Relaxed surfaces of Ba3Zr2S7 (P42/mnm)

Miller indices refer to the conventional cell with roughly a = 7.1 Å, c = 25.4 Å. A slab's termination, or an adsorbate's site, needn't be the most stable one. Unless it was free, the lattice is the bulk crystal's, which may come from another functional.

A (310) slab (60 Ba, 140 S and 40 Zr atoms), relaxed in r2SCAN+rVV10 with the first 93 atoms held:
240
Lattice="22.4316 0 0 0 25.3726 0 0 0 26.4505" pbc="T T F"
Ba 19.123 4.601 11.338
Ba 19.123 20.771 11.338
Ba 7.871 0 11.41
Zr 19.07 10.155 11.445
Zr 19.07 15.218 11.445
Ba 19.047 0 11.49
S 13.459 2.091 11.45
S 2.243 2.818 11.45
S 13.459 9.868 11.45
Zr 7.848 10.155 11.456
S 2.243 10.595 11.45
S 2.243 14.777 11.45
Zr 7.848 15.218 11.456
S 13.459 15.504 11.45
S 2.243 22.555 11.45
S 13.459 23.281 11.45
Ba 7.795 4.601 11.562
Ba 7.795 20.771 11.562
S 18.921 7.659 11.743
S 18.921 17.714 11.743
S 7.666 12.686 11.821
S 4.115 0 12.386
S 15.41 5.027 12.426
S 15.41 20.345 12.426
Ba 4.375 8.085 12.516
Ba 4.375 17.287 12.516
S 10.094 2.424 12.572
S 21.31 2.424 12.572
Zr 4.481 2.531 12.569
Zr 15.708 2.531 12.575
Ba 15.814 8.085 12.628
S 10.094 10.262 12.572
S 21.31 10.262 12.572
Ba 4.526 12.686 12.592
Ba 15.662 12.686 12.552
S 10.094 15.111 12.572
S 21.31 15.111 12.572
Ba 15.814 17.287 12.628
Zr 4.481 22.841 12.569
Zr 15.708 22.841 12.575
S 10.094 22.948 12.572
S 21.31 22.948 12.572
S 4.779 5.027 12.718
S 4.779 20.345 12.718
S 16.073 0 12.757
S 12.523 12.686 13.322
S 1.268 7.659 13.401
S 1.268 17.714 13.401
Ba 12.393 4.601 13.582
Ba 12.393 20.771 13.582
Ba 1.142 0 13.653
Ba 12.317 0 13.733
S 6.729 2.091 13.693
S 17.945 2.818 13.693
S 6.729 9.868 13.693
Zr 1.119 10.155 13.699
Zr 12.34 10.155 13.688
S 17.945 10.595 13.693
S 17.945 14.777 13.693
Zr 1.119 15.218 13.699
Zr 12.34 15.218 13.688
S 6.729 15.504 13.693
S 17.945 22.555 13.693
S 6.729 23.281 13.693
Ba 1.066 4.601 13.805
Ba 1.066 20.771 13.805
S 12.191 7.659 13.986
S 12.191 17.714 13.986
S 0.936 12.686 14.064
S 19.818 0 14.629
S 8.68 5.027 14.669
S 8.68 20.345 14.669
S 3.365 2.424 14.815
S 14.581 2.424 14.815
Zr 8.978 2.531 14.818
Zr 20.183 2.531 14.812
Ba 20.077 8.085 14.759
S 3.365 10.262 14.815
S 14.581 10.262 14.815
Ba 8.933 12.686 14.795
Ba 20.228 12.686 14.835
S 3.365 15.111 14.815
S 14.581 15.111 14.815
Ba 20.077 17.287 14.759
Zr 8.978 22.841 14.818
Zr 20.183 22.841 14.812
S 3.365 22.948 14.815
S 14.581 22.948 14.815
Ba 9.084 8.085 14.871
Ba 9.084 17.287 14.871
S 9.344 0 15
S 20.481 5.027 14.961
S 20.481 20.345 14.961
S 17.242 0 7.309
S 6.203 0 7.449
S 6.074 4.663 7.721
S 6.074 20.709 7.721
S 17.568 4.643 8.006
S 17.568 20.73 8.006
S 1.488 2.493 8.14
S 12.689 2.521 8.114
S 1.488 22.88 8.14
S 12.689 22.851 8.114
Zr 6.737 2.393 8.217
S 12.185 10.322 8.24
S 0.986 10.363 8.201
S 0.986 15.01 8.201
S 12.185 15.051 8.24
Zr 6.737 22.979 8.217
Zr 17.973 2.272 8.253
Zr 17.973 23.1 8.253
S 3.803 12.686 8.402
Ba 6.555 7.885 8.595
Ba 6.555 17.488 8.595
Ba 17.878 7.798 8.68
Ba 18.004 12.686 8.692
Ba 17.878 17.574 8.68
S 14.852 7.77 8.845
Ba 6.846 12.686 8.757
S 14.852 17.602 8.845
S 14.866 12.686 8.888
S 8.875 2.577 9.14
S 19.991 10.006 9.102
S 8.783 10.273 9.119
S 8.783 15.099 9.119
S 19.991 15.366 9.102
S 8.875 22.796 9.14
Ba 14.25 0 9.198
S 20.118 2.113 9.169
Zr 14.314 10.168 9.213
Zr 3.096 10.349 9.204
Zr 3.096 15.023 9.204
Zr 14.314 15.204 9.213
S 20.118 23.26 9.169
Ba 3.279 4.702 9.286
S 3.459 7.829 9.25
S 3.459 17.543 9.25
Ba 3.279 20.671 9.286
Ba 3.081 0 9.354
Ba 14.467 4.671 9.381
Ba 14.467 20.701 9.381
Zr 11.329 2.518 10.077
Zr 0.108 2.565 10.088
Zr 0.108 22.808 10.088
Zr 11.329 22.855 10.077
S 10.985 0 10.241
S 16.69 2.147 10.249
S 5.505 2.26 10.249
Ba 11.136 12.686 10.192
Ba 22.29 12.686 10.203
S 5.505 23.113 10.249
S 16.69 23.226 10.249
Ba 11.057 8.148 10.27
Ba 0.041 8.185 10.337
S 5.541 10.289 10.317
S 16.768 10.285 10.329
S 5.541 15.084 10.317
S 16.768 15.087 10.329
Ba 0.041 17.188 10.337
Ba 11.057 17.225 10.27
S 22.184 5.067 10.366
S 22.184 20.306 10.366
S 0.217 0 10.565
S 11.425 5.035 10.559
S 11.425 20.338 10.559
S 7.944 7.571 11.253
S 19.33 12.686 11.328
S 7.944 17.801 11.253
S 5.711 12.686 15.586
S 16.882 7.638 15.655
S 16.882 17.734 15.655
S 0.054 2.225 15.928
S 11.288 2.59 15.941
Ba 5.651 4.48 15.91
Ba 5.651 20.892 15.91
S 11.288 22.783 15.941
S 0.054 23.148 15.928
Ba 16.875 0 16.007
S 5.489 7.6 15.962
S 0.08 10.008 15.983
S 11.343 10.769 15.968
S 11.343 14.604 15.968
S 0.08 15.364 15.983
S 5.489 17.773 15.962
Ba 16.829 4.504 16.102
S 16.865 12.686 16.122
Ba 16.829 20.869 16.102
Ba 5.912 0 16.163
Zr 5.524 10.113 16.167
Zr 16.757 10.162 16.195
Zr 16.757 15.21 16.195
Zr 5.524 15.259 16.167
Ba 2.577 12.686 16.834
Ba 13.599 8.002 16.851
Ba 13.599 17.371 16.851
Ba 2.425 7.986 16.965
Ba 13.863 12.686 17.004
Ba 2.425 17.387 16.965
Zr 2.495 2.344 17.079
Zr 13.694 2.454 17.059
S 7.958 10.44 17.087
S 7.958 14.932 17.087
Zr 13.694 22.919 17.059
Zr 2.495 23.028 17.079
S 8.082 2.549 17.198
S 19.242 2.552 17.178
S 2.026 4.822 17.167
S 19.183 10.175 17.157
S 19.183 15.198 17.157
S 2.026 20.55 17.167
S 8.082 22.824 17.198
S 19.242 22.82 17.178
S 13.374 4.931 17.252
S 13.374 20.442 17.252
S 13.002 0 17.509
Ba 10.217 4.913 17.534
Ba 10.217 20.459 17.534
Ba 21.111 0 17.556
Ba 9.979 0 17.771
Ba 21.464 4.75 17.77
Ba 21.464 20.623 17.77
S 1.799 0 17.911
S 4.636 2.298 18.028
Zr 10.117 10.438 17.98
Zr 10.117 14.934 17.98
S 4.636 23.075 18.028
S 15.796 2.266 18.083
S 15.373 10.106 18.141
Zr 21.359 10.244 18.051
S 4.159 10.285 18.115
S 4.159 15.087 18.115
Zr 21.359 15.128 18.051
S 15.373 15.267 18.141
S 15.796 23.107 18.083
S 10.62 8.074 18.167
S 10.62 17.298 18.167
S 22.012 12.686 18.553
S 21.996 8.061 18.775
S 21.996 17.312 18.775
S 10.774 12.686 18.996
